Relaxed crystal structures

CoRhAs (Pnma), relaxed in PBE:
{"group": "Pnma", "cell": {"a": 5.953, "b": 3.788, "c": 7.003}, "sites": [["Co", "4c", 0.1426, 0.25, 0.0618], ["Rh", "4c", 0.0351, 0.25, 0.6696], ["As", "4c", 0.2624, 0.25, 0.3743]]}

MnCoRhSi (F-43m), relaxed in PBE:
{"group": "F-43m", "cell": {"a": 5.829}, "sites": [["Si", "4a", 0, 0, 0], ["Mn", "4b", 0.5, 0.5, 0.5], ["Co", "4c", 0.25, 0.25, 0.25], ["Rh", "4d", 0.75, 0.75, 0.75]]}

MnRhSb (F-43m), relaxed in PBE:
{"group": "F-43m", "cell": {"a": 6.101}, "sites": [["Sb", "4a", 0, 0, 0], ["Mn", "4b", 0.5, 0.5, 0.5], ["Rh", "4c", 0.25, 0.25, 0.25]]}

Fe2CoRh (F-43m), relaxed in PBE:
{"group": "F-43m", "cell": {"a": 5.858}, "sites": [["Co", "4a", 0, 0, 0], ["Fe", "4b", 0.5, 0.5, 0.5], ["Fe", "4c", 0.25, 0.25, 0.25], ["Rh", "4d", 0.75, 0.75, 0.75]]}

Fe2CoRh (P4/mmm), relaxed in PBE:
{"group": "P4/mmm", "cell": {"a": 4.144, "c": 2.947}, "sites": [["Co", "1a", 0, 0, 0], ["Rh", "1c", 0.5, 0.5, 0], ["Fe", "2e", 0, 0.5, 0.5]]}
